Relaxed structures from a DFT study of a stack of pseudomorphic Si0.5Ge0.5 on Si(001)

They can include metastable forms and reference structures, such as a clean host or a free molecule. Learned potentials proposed many of the starting structures, and made any amorphous part.

A periodic cell (Ge60Si180), relaxed in r2SCAN:
240
Lattice="12.174 0 0 0 12.174 0 0 0 33.1968" pbc="T T T"
Ge 7.907 0.597 0.702
Si 11.587 1.819 0.686
Si 3.042 3.024 0.741
Si 6.672 4.267 0.683
Ge 10.342 5.473 0.679
Ge 1.831 6.672 0.727
Si 5.463 7.966 0.699
Ge 9.114 9.163 0.713
Ge 0.625 10.313 0.711
Si 4.265 11.573 0.737
Ge 0.022 0.023 2.121
Si 3.651 1.209 2.121
Ge 7.249 2.454 2.118
Ge 10.994 3.63 2.109
Si 2.412 4.819 2.121
Ge 6.073 6.11 2.063
Ge 9.783 7.318 2.139
Si 1.226 8.499 2.134
Si 4.89 9.764 2.106
Si 8.478 10.963 2.135
Si 1.861 0.616 3.522
Si 5.443 1.793 3.525
Ge 9.125 3.044 3.529
Si 0.624 4.26 3.528
Ge 4.228 5.478 3.507
Ge 7.897 6.731 3.534
Si 11.633 7.882 3.526
Ge 3.054 9.15 3.517
Si 6.68 10.364 3.518
Ge 10.316 11.558 3.515
Si 6.079 0 4.906
Ge 1.222 2.43 4.948
Ge 4.86 3.621 4.948
Si 0.021 6.067 4.895
Si 3.645 7.307 4.907
Si 7.284 8.565 4.902
Ge 10.99 9.703 4.912
Si 2.464 11.005 4.91
Ge 9.722 1.214 4.996
Ge 8.495 4.874 4.969
Si 7.848 0.618 6.331
Ge 1.842 6.662 6.316
Ge 5.472 7.905 6.293
Ge 9.119 9.092 6.326
Ge 0.643 10.42 6.337
Si 4.264 11.598 6.282
Si 11.574 1.817 6.377
Si 3.035 3.057 6.367
Si 6.684 4.221 6.357
Ge 10.391 5.479 6.351
Ge 3.656 1.217 7.745
Si 7.262 2.416 7.719
Si 10.989 3.628 7.727
Si 2.462 4.852 7.749
Ge 1.203 8.525 7.738
Ge 4.851 9.779 7.702
Ge 8.548 10.989 7.725
Si 0.006 0.04 7.785
Ge 6.082 6.054 7.754
Si 9.719 7.281 7.759
Si 5.483 1.866 9.146
Ge 9.128 3.018 9.079
Si 7.921 6.695 9.123
Ge 6.699 10.369 9.149
Si 10.38 11.55 9.14
Si 1.819 0.622 9.16
Ge 0.628 4.241 9.157
Si 4.245 5.445 9.15
Ge 11.526 7.904 9.179
Ge 3.034 9.154 9.178
Ge 9.737 1.184 10.549
Si 4.835 3.642 10.535
Ge 8.515 4.872 10.516
Si 2.404 11 10.534
Ge 6.108 0.063 10.573
Si 1.265 2.418 10.57
Si 0.035 6.079 10.56
Ge 3.661 7.265 10.578
Ge 7.313 8.499 10.562
Si 10.916 9.755 10.551
Ge 10.372 5.492 11.941
Ge 0.587 10.367 11.932
Ge 4.216 11.604 11.948
Si 7.935 0.62 12.004
Ge 11.603 1.807 11.966
Si 3.053 3.049 11.956
Ge 6.668 4.222 11.951
Si 1.823 6.639 11.962
Si 5.492 7.885 11.963
Si 9.125 9.184 11.954
Si 3.648 1.259 13.349
Ge 1.219 8.486 13.334
Ge 4.887 9.728 13.334
Si 7.333 2.424 13.372
Ge 10.96 3.655 13.404
Si 2.436 4.85 13.359
Ge 6.06 6.079 13.405
Ge 9.693 7.342 13.358
Si 8.56 10.981 13.352
Si 12.159 12.154 13.381
Ge 1.828 0.617 14.737
Ge 5.482 1.832 14.77
Si 9.101 3.063 14.772
Si 0.638 4.274 14.754
Si 4.216 5.453 14.786
Si 7.909 6.666 14.782
Ge 11.543 7.948 14.795
Ge 3.064 9.078 14.785
Ge 6.734 10.38 14.762
Si 10.357 11.558 14.751
Si 6.085 0.005 16.188
Ge 9.726 1.219 16.153
Ge 1.22 2.467 16.185
Si 4.866 3.672 16.17
Si 8.517 4.866 16.159
Ge 0.012 6.07 16.185
Si 3.656 7.251 16.189
Ge 7.317 8.495 16.184
Si 10.944 9.786 16.181
Ge 2.443 10.951 16.193
Si 6.693 4.27 17.53
Si 7.89 0.602 17.558
Si 11.555 1.833 17.568
Si 3.078 3.056 17.564
Si 10.323 5.459 17.552
Si 1.848 6.697 17.576
Si 5.457 7.894 17.559
Si 9.155 9.142 17.563
Si 0.582 10.355 17.564
Si 4.288 11.57 17.568
Si 12.168 0.008 18.923
Si 3.663 1.222 18.921
Si 7.298 2.443 18.904
Si 10.944 3.651 18.925
Si 2.446 4.869 18.93
Si 6.09 6.081 18.918
Si 9.748 7.301 18.91
Si 1.213 8.527 18.916
Si 4.869 9.731 18.916
Si 8.517 10.958 18.92
Si 1.828 0.614 20.275
Si 5.483 1.833 20.282
Si 9.119 3.043 20.28
Si 0.607 4.26 20.276
Si 4.269 5.478 20.289
Si 7.917 6.699 20.272
Si 11.568 7.905 20.279
Si 3.039 9.138 20.277
Si 6.695 10.34 20.28
Si 10.342 11.57 20.281
Si 6.088 -0.001 21.636
Si 9.732 1.219 21.643
Si 1.215 2.436 21.638
Si 4.872 3.653 21.649
Si 8.52 4.873 21.638
Si 0.003 6.084 21.642
Si 3.652 7.309 21.638
Si 7.306 8.519 21.642
Si 10.954 9.737 21.635
Si 2.433 10.962 21.639
Si 7.91 0.606 23.003
Si 11.562 1.828 22.999
Si 3.041 3.045 23.001
Si 6.698 4.264 23.005
Si 10.348 5.478 23
Si 1.828 6.697 23.001
Si 5.478 7.914 23
Si 9.132 9.129 23.001
Si 0.605 10.35 22.997
Si 4.26 11.569 22.998
Si 12.169 0.001 24.36
Si 3.65 1.22 24.36
Si 7.305 2.435 24.363
Si 10.956 3.653 24.362
Si 2.434 4.871 24.362
Si 6.086 6.089 24.364
Si 9.74 7.303 24.362
Si 1.215 8.524 24.359
Si 4.869 9.742 24.358
Si 8.52 10.955 24.363
Si 1.823 0.613 25.718
Si 5.477 1.827 25.72
Si 9.131 3.042 25.724
Si 0.607 4.266 25.722
Si 4.26 5.478 25.723
Si 7.914 6.695 25.724
Si 11.564 7.915 25.723
Si 3.042 9.133 25.717
Si 6.693 10.346 25.721
Si 10.345 11.566 25.724
Si 6.084 0 27.08
Si 9.738 1.217 27.087
Si 1.217 2.44 27.081
Si 4.87 3.651 27.083
Si 8.521 4.867 27.085
Si 12.172 6.091 27.086
Si 3.647 7.306 27.078
Si 7.302 8.521 27.083
Si 10.953 9.741 27.086
Si 2.433 10.96 27.076
Si 7.907 0.608 28.443
Si 11.568 1.828 28.444
Si 3.044 3.047 28.443
Si 6.695 4.256 28.447
Si 10.346 5.478 28.446
Si 1.825 6.701 28.445
Si 5.473 7.908 28.437
Si 9.125 9.133 28.446
Si 0.61 10.354 28.439
Si 4.257 11.567 28.439
Si 0.01 0.004 29.805
Si 3.649 1.218 29.802
Si 7.298 2.428 29.811
Si 10.959 3.651 29.807
Si 2.438 4.875 29.804
Si 6.078 6.082 29.803
Si 9.729 7.303 29.805
Si 1.217 8.532 29.803
Si 4.866 9.735 29.792
Si 8.517 10.961 29.807
Si 1.835 0.606 31.177
Si 5.464 1.827 31.173
Si 9.13 3.037 31.164
Si 0.619 4.255 31.163
Si 4.259 5.48 31.177
Si 7.897 6.696 31.165
Si 11.56 7.919 31.153
Si 3.048 9.134 31.163
Si 6.682 10.349 31.158
Si 10.354 11.573 31.155
Si 9.765 1.221 32.526
Si 1.235 2.435 32.54
Si 4.845 3.648 32.545
Si 8.485 4.855 32.512
Si 0.005 6.092 32.495
Si 3.667 7.319 32.529
Si 7.277 8.523 32.52
Si 10.954 9.747 32.506
Si 2.471 10.958 32.536
Si 6.055 12.165 32.522

A periodic cell (Ge60Si180), relaxed in HSE06:
240
Lattice="12.174 0 0 0 12.174 0 0 0 33.1968" pbc="T T T"
Ge 7.906 0.597 0.691
Si 11.59 1.819 0.675
Si 3.043 3.022 0.732
Si 6.67 4.267 0.671
Ge 10.342 5.472 0.667
Ge 1.832 6.67 0.717
Si 5.462 7.969 0.688
Ge 9.114 9.164 0.703
Ge 0.626 10.311 0.701
Si 4.266 11.574 0.727
Ge 0.024 0.022 2.112
Si 3.651 1.208 2.112
Ge 7.246 2.455 2.109
Ge 10.995 3.629 2.099
Si 2.411 4.815 2.112
Ge 6.072 6.113 2.051
Ge 9.786 7.319 2.131
Si 1.227 8.497 2.125
Si 4.892 9.766 2.096
Si 8.476 10.963 2.127
Si 1.863 0.617 3.514
Si 5.441 1.791 3.518
Ge 9.124 3.044 3.522
Si 0.625 4.259 3.521
Ge 4.227 5.476 3.499
Ge 7.896 6.732 3.527
Si 11.637 7.88 3.519
Ge 3.056 9.152 3.509
Si 6.679 10.365 3.511
Ge 10.315 11.558 3.509
Si 6.078 -0.001 4.899
Ge 1.222 2.429 4.944
Ge 4.859 3.619 4.944
Si 0.024 6.066 4.888
Si 3.645 7.307 4.901
Si 7.282 8.567 4.896
Ge 10.993 9.701 4.907
Si 2.466 11.008 4.904
Ge 9.721 1.213 4.994
Ge 8.494 4.875 4.966
Si 7.843 0.618 6.328
Ge 10.394 5.479 6.348
Ge 1.843 6.661 6.313
Ge 5.472 7.905 6.29
Ge 9.12 9.091 6.322
Ge 0.645 10.424 6.334
Si 4.265 11.6 6.276
Si 11.574 1.817 6.377
Si 3.034 3.058 6.367
Si 6.683 4.219 6.355
Ge 3.656 1.217 7.745
Si 7.259 2.415 7.717
Si 10.991 3.627 7.726
Si 2.463 4.851 7.749
Ge 1.201 8.526 7.737
Ge 4.85 9.781 7.699
Ge 8.549 10.99 7.722
Si 0.007 0.043 7.787
Ge 6.08 6.052 7.754
Si 9.718 7.28 7.758
Si 5.483 1.868 9.147
Ge 9.127 3.015 9.076
Si 7.921 6.694 9.123
Si 10.381 11.55 9.14
Si 1.819 0.623 9.162
Ge 0.629 4.239 9.159
Si 4.244 5.443 9.152
Ge 11.524 7.904 9.182
Ge 3.034 9.155 9.18
Ge 6.699 10.372 9.15
Si 4.832 3.642 10.537
Ge 8.515 4.871 10.516
Si 2.401 11.003 10.536
Ge 6.109 0.067 10.578
Ge 9.738 1.183 10.551
Si 1.268 2.417 10.575
Si 0.037 6.078 10.563
Ge 3.661 7.264 10.582
Ge 7.314 8.499 10.564
Si 10.913 9.756 10.553
Ge 10.372 5.494 11.946
Ge 0.585 10.367 11.936
Si 7.937 0.621 12.012
Ge 11.604 1.807 11.972
Si 3.053 3.05 11.96
Ge 6.667 4.221 11.955
Si 1.822 6.636 11.968
Si 5.492 7.883 11.969
Si 9.124 9.188 11.958
Ge 4.214 11.607 11.952
Ge 1.218 8.485 13.339
Ge 4.888 9.729 13.339
Si 3.648 1.262 13.355
Si 7.334 2.424 13.38
Ge 10.959 3.656 13.411
Si 2.436 4.848 13.365
Ge 6.058 6.077 13.414
Ge 9.691 7.345 13.364
Si 8.562 10.983 13.358
Si 12.158 12.153 13.389
Ge 1.828 0.618 14.746
Ge 5.482 1.833 14.779
Si 9.1 3.065 14.781
Si 0.639 4.275 14.762
Si 4.213 5.452 14.797
Si 7.908 6.665 14.792
Ge 11.541 7.95 14.805
Ge 3.065 9.076 14.794
Ge 6.736 10.381 14.771
Si 10.356 11.559 14.759
Si 6.084 0.005 16.199
Ge 9.724 1.219 16.162
Ge 1.221 2.468 16.196
Si 4.865 3.673 16.18
Si 8.515 4.866 16.169
Ge 0.012 6.07 16.196
Si 3.655 7.249 16.2
Ge 7.316 8.495 16.195
Si 10.943 9.789 16.192
Ge 2.443 10.951 16.204
Si 6.692 4.271 17.539
Si 7.888 0.602 17.569
Si 11.554 1.833 17.579
Si 3.08 3.058 17.576
Si 10.321 5.457 17.562
Si 1.848 6.697 17.587
Si 5.455 7.892 17.57
Si 9.156 9.143 17.574
Si 0.58 10.356 17.575
Si 4.289 11.57 17.58
Si 12.167 0.009 18.933
Si 3.664 1.222 18.93
Si 7.296 2.444 18.912
Si 10.942 3.651 18.935
Si 2.446 4.869 18.94
Si 6.089 6.081 18.927
Si 9.748 7.301 18.918
Si 1.212 8.527 18.925
Si 4.869 9.73 18.926
Si 8.516 10.958 18.93
Si 1.828 0.614 20.282
Si 5.483 1.833 20.289
Si 9.117 3.042 20.287
Si 0.606 4.26 20.283
Si 4.269 5.478 20.297
Si 7.917 6.699 20.279
Si 11.568 7.905 20.286
Si 3.038 9.138 20.285
Si 6.694 10.339 20.287
Si 10.341 11.57 20.289
Si 6.088 -0.001 21.64
Si 9.731 1.219 21.649
Si 1.215 2.436 21.643
Si 8.52 4.873 21.643
Si 0.003 6.084 21.648
Si 3.652 7.31 21.643
Si 7.306 8.518 21.647
Si 10.954 9.737 21.639
Si 2.433 10.962 21.645
Si 4.872 3.653 21.655
Si 7.909 0.606 23.006
Si 11.562 1.828 23.002
Si 3.04 3.045 23.004
Si 6.698 4.264 23.009
Si 10.348 5.477 23.003
Si 1.828 6.697 23.004
Si 5.478 7.914 23.004
Si 9.132 9.129 23.004
Si 0.605 10.35 23
Si 4.26 11.569 23.001
Si 12.169 0.001 24.361
Si 3.65 1.22 24.361
Si 7.305 2.434 24.364
Si 10.956 3.653 24.363
Si 2.434 4.871 24.363
Si 6.086 6.089 24.366
Si 9.74 7.303 24.363
Si 1.215 8.524 24.36
Si 4.869 9.742 24.359
Si 8.521 10.954 24.364
Si 1.823 0.613 25.717
Si 5.477 1.827 25.719
Si 9.131 3.041 25.723
Si 0.607 4.266 25.721
Si 4.26 5.477 25.722
Si 7.914 6.695 25.723
Si 11.564 7.915 25.723
Si 3.042 9.133 25.716
Si 6.693 10.346 25.72
Si 10.345 11.566 25.723
Si 6.085 0 27.076
Si 9.739 1.217 27.085
Si 1.217 2.44 27.078
Si 4.871 3.651 27.08
Si 8.521 4.866 27.082
Si 12.172 6.091 27.083
Si 3.647 7.305 27.075
Si 7.302 8.52 27.08
Si 10.953 9.741 27.083
Si 2.434 10.96 27.073
Si 7.907 0.608 28.438
Si 11.569 1.828 28.439
Si 3.044 3.047 28.438
Si 6.696 4.255 28.442
Si 10.346 5.477 28.441
Si 1.826 6.701 28.441
Si 5.473 7.907 28.432
Si 9.125 9.133 28.442
Si 0.611 10.354 28.434
Si 4.258 11.567 28.433
Si 0.012 0.004 29.798
Si 3.649 1.218 29.795
Si 7.298 2.428 29.805
Si 10.96 3.651 29.8
Si 2.439 4.875 29.797
Si 6.079 6.082 29.795
Si 9.729 7.303 29.797
Si 1.218 8.533 29.795
Si 4.867 9.735 29.784
Si 8.517 10.961 29.8
Si 11.56 7.919 31.142
Si 6.682 10.349 31.148
Si 10.355 11.574 31.145
Si 1.837 0.606 31.168
Si 5.464 1.828 31.164
Si 9.131 3.037 31.154
Si 0.62 4.254 31.154
Si 4.259 5.48 31.169
Si 7.897 6.696 31.156
Si 3.049 9.134 31.154
Si 9.767 1.221 32.515
Si 1.237 2.435 32.53
Si 4.844 3.647 32.535
Si 8.483 4.854 32.5
Si 0.005 6.092 32.482
Si 3.668 7.32 32.519
Si 7.276 8.524 32.509
Si 10.954 9.747 32.494
Si 2.474 10.958 32.526
Si 6.054 12.164 32.511
